Relaxed structures from a DFT study of Ge on Ru's site in Ru (P63/mmc)

They can include metastable forms and reference structures, such as a clean host or a free molecule. Learned potentials proposed many of the starting structures, and made any amorphous part.

A periodic cell (GeRu215), relaxed in r2SCAN:
216
Lattice="12.1703 -7.0265 0 0 -14.0531 0 0 0 -17.0541" pbc="T T T"
Ru 8.112 -17.175 -15.988
Ru 10.797 -17.162 -15.988
Ru 4.055 -14.833 -15.988
Ru 6.76 -14.833 -15.988
Ru 9.474 -14.847 -15.988
Ge 0 -12.492 -15.988
Ru 2.727 -12.48 -15.988
Ru 5.394 -12.492 -15.988
Ru 8.114 -12.492 -15.988
Ru 10.818 -12.493 -15.988
Ru 1.373 -10.135 -15.988
Ru 4.058 -10.149 -15.988
Ru 6.762 -10.149 -15.988
Ru 9.473 -10.136 -15.988
Ru 0 -7.81 -15.988
Ru 2.696 -7.82 -15.988
Ru 5.41 -7.807 -15.988
Ru 8.116 -7.806 -15.988
Ru 10.816 -7.833 -15.988
Ru 1.352 -5.466 -15.988
Ru 4.057 -5.465 -15.988
Ru 6.777 -5.466 -15.988
Ru 9.443 -5.454 -15.988
Ru 0 -3.124 -15.988
Ru 2.697 -3.109 -15.988
Ru 5.408 -3.122 -15.988
Ru 1.354 -0.806 -15.988
Ru 9.464 -17.955 -13.852
Ru 5.408 -15.614 -13.857
Ru 8.113 -15.614 -13.854
Ru 10.817 -15.613 -13.853
Ru 4.059 -13.272 -13.853
Ru 6.762 -13.271 -13.858
Ru 9.464 -13.272 -13.858
Ru 2.707 -10.929 -13.852
Ru 5.41 -10.93 -13.854
Ru 8.114 -10.932 -13.858
Ru 10.818 -10.931 -13.854
Ru 1.354 -8.586 -13.853
Ru 4.058 -8.588 -13.854
Ru 6.763 -8.587 -13.857
Ru 9.465 -8.59 -13.853
Ru 0 -6.247 -13.857
Ru 2.706 -6.246 -13.858
Ru 5.408 -6.244 -13.858
Ru 8.112 -6.245 -13.853
Ru 1.352 -3.905 -13.854
Ru 4.056 -3.905 -13.858
Ru 6.76 -3.903 -13.854
Ru 0 -1.564 -13.852
Ru 2.705 -1.563 -13.853
Ru 1.355 -13.274 -13.828
Ru 0 -10.928 -13.828
Ru 10.816 -6.247 -13.828
Ru 8.114 -17.176 -11.726
Ru 10.815 -17.173 -11.718
Ru 4.057 -14.834 -11.725
Ru 6.76 -14.834 -11.725
Ru 9.465 -14.832 -11.723
Ru 0 -12.492 -11.733
Ru 2.709 -12.491 -11.718
Ru 5.411 -12.492 -11.723
Ru 8.114 -12.492 -11.726
Ru 10.819 -12.492 -11.725
Ru 9.465 -10.151 -11.723
Ru 1.355 -10.146 -11.718
Ru 4.056 -10.15 -11.726
Ru 6.762 -10.148 -11.725
Ru 0 -7.807 -11.725
Ru 2.705 -7.806 -11.723
Ru 5.41 -7.807 -11.725
Ru 8.114 -7.807 -11.725
Ru 10.817 -7.812 -11.718
Ru 1.352 -5.466 -11.725
Ru 4.057 -5.465 -11.726
Ru 6.76 -5.465 -11.723
Ru 9.461 -5.464 -11.718
Ru 0 -3.122 -11.726
Ru 2.706 -3.124 -11.723
Ru 5.409 -3.122 -11.725
Ru 1.354 -0.785 -11.718
Ru 9.467 -17.957 -9.598
Ru 5.409 -15.615 -9.592
Ru 8.114 -15.615 -9.593
Ru 10.816 -15.613 -9.59
Ru 1.352 -13.272 -9.594
Ru 4.059 -13.272 -9.59
Ru 6.762 -13.274 -9.593
Ru 9.466 -13.271 -9.593
Ru 0 -10.93 -9.594
Ru 2.703 -10.931 -9.598
Ru 5.409 -10.93 -9.593
Ru 8.112 -10.93 -9.593
Ru 10.818 -10.93 -9.593
Ru 1.354 -8.587 -9.59
Ru 4.057 -8.588 -9.593
Ru 6.761 -8.588 -9.592
Ru 9.466 -8.59 -9.59
Ru 0 -6.246 -9.592
Ru 2.704 -6.245 -9.593
Ru 5.408 -6.247 -9.593
Ru 8.112 -6.245 -9.59
Ru 10.818 -6.246 -9.594
Ru 1.352 -3.904 -9.593
Ru 4.058 -3.904 -9.593
Ru 6.761 -3.904 -9.593
Ru 0 -1.56 -9.598
Ru 2.705 -1.564 -9.59
Ru 8.116 -17.177 -7.461
Ru 10.818 -17.176 -7.461
Ru 4.058 -14.834 -7.461
Ru 6.761 -14.835 -7.461
Ru 9.466 -14.834 -7.461
Ru 0 -12.492 -7.461
Ru 2.704 -12.491 -7.461
Ru 5.409 -12.492 -7.461
Ru 8.114 -12.492 -7.461
Ru 10.819 -12.491 -7.461
Ru 4.055 -10.151 -7.461
Ru 1.353 -10.15 -7.461
Ru 6.761 -10.149 -7.461
Ru 9.466 -10.15 -7.461
Ru 0 -7.806 -7.461
Ru 2.704 -7.807 -7.461
Ru 5.409 -7.808 -7.461
Ru 8.113 -7.808 -7.461
Ru 10.819 -7.807 -7.461
Ru 1.351 -5.465 -7.461
Ru 4.057 -5.465 -7.461
Ru 6.761 -5.465 -7.461
Ru 9.466 -5.464 -7.461
Ru 0 -3.12 -7.461
Ru 2.705 -3.123 -7.461
Ru 5.41 -3.122 -7.461
Ru 1.352 -0.781 -7.461
Ru 9.467 -17.957 -5.324
Ru 5.409 -15.615 -5.33
Ru 8.114 -15.615 -5.329
Ru 10.816 -15.613 -5.332
Ru 1.352 -13.272 -5.329
Ru 4.059 -13.272 -5.332
Ru 6.762 -13.274 -5.33
Ru 9.466 -13.271 -5.33
Ru 0 -10.93 -5.329
Ru 2.703 -10.931 -5.324
Ru 5.409 -10.93 -5.329
Ru 8.112 -10.93 -5.33
Ru 10.818 -10.93 -5.329
Ru 1.354 -8.587 -5.332
Ru 4.057 -8.588 -5.329
Ru 6.761 -8.588 -5.33
Ru 9.466 -8.59 -5.332
Ru 0 -6.246 -5.33
Ru 2.704 -6.245 -5.33
Ru 5.408 -6.247 -5.33
Ru 8.112 -6.245 -5.332
Ru 10.818 -6.246 -5.329
Ru 1.352 -3.904 -5.329
Ru 4.058 -3.904 -5.33
Ru 6.761 -3.904 -5.329
Ru 0 -1.56 -5.324
Ru 2.705 -1.564 -5.332
Ru 8.114 -17.176 -3.197
Ru 10.815 -17.173 -3.205
Ru 4.057 -14.834 -3.198
Ru 6.76 -14.834 -3.197
Ru 9.465 -14.832 -3.199
Ru 0 -12.492 -3.189
Ru 2.709 -12.491 -3.205
Ru 5.411 -12.492 -3.199
Ru 8.114 -12.492 -3.196
Ru 10.819 -12.492 -3.197
Ru 9.465 -10.151 -3.199
Ru 1.355 -10.146 -3.205
Ru 4.056 -10.15 -3.197
Ru 6.762 -10.148 -3.197
Ru 0 -7.807 -3.198
Ru 2.705 -7.806 -3.199
Ru 5.41 -7.807 -3.197
Ru 8.114 -7.807 -3.198
Ru 10.817 -7.812 -3.205
Ru 1.352 -5.466 -3.197
Ru 4.057 -5.465 -3.196
Ru 6.76 -5.465 -3.199
Ru 9.461 -5.464 -3.205
Ru 0 -3.122 -3.197
Ru 2.706 -3.124 -3.199
Ru 5.409 -3.122 -3.197
Ru 1.354 -0.785 -3.205
Ru 9.464 -17.955 -1.07
Ru 5.408 -15.614 -1.066
Ru 8.113 -15.614 -1.068
Ru 10.817 -15.613 -1.07
Ru 1.355 -13.274 -1.094
Ru 4.059 -13.272 -1.07
Ru 6.762 -13.271 -1.064
Ru 9.464 -13.272 -1.064
Ru 0 -10.928 -1.094
Ru 2.707 -10.929 -1.07
Ru 5.41 -10.93 -1.068
Ru 8.114 -10.932 -1.064
Ru 10.818 -10.931 -1.068
Ru 1.354 -8.586 -1.07
Ru 4.058 -8.588 -1.068
Ru 6.763 -8.587 -1.066
Ru 9.465 -8.59 -1.07
Ru 0 -6.247 -1.066
Ru 2.706 -6.246 -1.064
Ru 5.408 -6.244 -1.064
Ru 8.112 -6.245 -1.07
Ru 10.816 -6.247 -1.094
Ru 1.352 -3.905 -1.068
Ru 4.056 -3.905 -1.064
Ru 6.76 -3.903 -1.068
Ru 0 -1.564 -1.07
Ru 2.705 -1.563 -1.07
